Relaxed surfaces of TiHg2Te4 (I-4)

Miller indices refer to the conventional cell with roughly a = 6.2 Å, c = 12.2 Å. A slab's termination, or an adsorbate's site, needn't be the most stable one. Unless it was free, the lattice is the bulk crystal's, which may come from another functional.

A (001) slab (12 Hg, 24 Te and 6 Ti atoms), relaxed in r2SCAN+rVV10 with the first 24 atoms held:
42
Lattice="6.1864 0 0 0 12.3727 0 0 0 32.9903" pbc="T T F"
Te 4.361 1.462 12.012
Te 1.825 4.725 12.012
Te 4.361 7.648 12.012
Te 1.825 10.911 12.012
Hg 0 3.093 13.447
Hg 0 9.28 13.447
Te 1.631 1.268 14.881
Te 4.555 4.918 14.881
Te 1.631 7.455 14.881
Te 4.555 11.105 14.881
Ti 0 0 16.495
Hg 3.093 3.093 16.495
Ti 0 6.186 16.495
Hg 3.093 9.28 16.495
Te 4.918 1.631 18.109
Te 1.268 4.555 18.109
Te 4.918 7.818 18.109
Te 1.268 10.741 18.109
Hg 3.093 0 19.544
Hg 3.093 6.186 19.544
Te 1.462 1.825 20.978
Te 4.725 4.361 20.978
Te 1.462 8.011 20.978
Te 4.725 10.548 20.978
Te 1.243 1.946 8.698
Te 4.938 10.416 8.704
Te 4.569 4.419 8.832
Te 1.607 7.951 8.828
Hg 3.089 12.366 8.829
Hg 6.184 6.184 10.33
Ti 3.038 3.091 10.367
Ti 3.14 9.275 10.367
Hg 6.182 12.367 10.477
Hg 5.915 0.315 22.534
Hg 0.257 5.888 22.536
Ti 3.093 9.281 22.6
Ti 3.091 3.095 22.69
Hg 0.001 9.284 23.872
Te 4.244 7.439 24.115
Te 1.944 11.126 24.114
Te 4.345 1.593 24.378
Te 1.832 4.597 24.37

A (101) slab (6 Hg, 12 Te and 3 Ti atoms), relaxed in r2SCAN+rVV10 with the first 9 atoms held:
21
Lattice="6.1864 0 0 -3.0932 6.8366 0 0 0 30.6774" pbc="T T F"
Te -1.825 4.739 12.294
Hg 0 2.638 12.867
Te 4.725 0.373 13.764
Te 1.825 3.416 14.901
Ti 3.093 1.239 15.625
Te -1.631 6.062 16.026
Hg 0 3.957 17.005
Te 4.361 1.94 17.81
Hg 3.093 6.676 18.384
Te 4.105 3.343 8.019
Te 1.723 6.3 9.346
Hg -0.443 4.709 9.727
Ti 2.879 4.055 10.142
Te 1.19 1.967 10.333
Hg 3.166 0.585 11.6
Te 1.629 4.406 19.211
Te 1.773 0.766 20.373
Ti -0.112 5.313 21.061
Te 4.384 3.526 21.744
Hg 5.559 1.019 21.834
Te 1.274 5.791 23.161

A (114) slab (10 Hg, 20 Te and 5 Ti atoms), relaxed in r2SCAN+rVV10 with the first 14 atoms held:
35
Lattice="8.7488 0 0 4.3744 10.6636 0 0 0 28.6713" pbc="T T F"
Te 2.324 2.671 12.352
Te 6.425 2.249 12.646
Hg 6.562 10.509 12.572
Ti 4.374 3.383 13.823
Hg 8.749 3.383 13.823
Te 8.492 6.212 13.818
Te 4.631 5.987 13.975
Te 11.073 9.745 14.853
Hg 10.936 6.92 15.073
Te 6.425 9.324 15.147
Te 4.118 2.623 16.319
Ti 4.374 10.457 16.324
Hg 8.749 10.457 16.324
Te 9.006 2.398 16.476
Te 5.913 9.273 7.036
Te 10.694 10.435 7.483
Te 9.397 2.385 8.413
Ti 13.045 10.562 8.606
Hg 10.803 8.139 8.838
Hg 7.261 9.058 9.326
Te 6.884 5.921 9.805
Te 10.932 5.749 10.08
Hg 7.578 2.997 10.292
Te 4.238 9.655 11.127
Hg 4.656 6.793 11.327
Ti 8.834 6.847 11.317
Te 9.01 9.501 11.375
Hg 6.691 3.861 16.944
Te 6.135 6.42 17.545
Te 10.752 5.78 17.628
Hg 11.171 8.431 18.424
Ti 8.522 6.931 18.61
Te 4.75 9.783 18.765
Te 8.675 9.591 19.01
Te 8.651 6.051 20.894
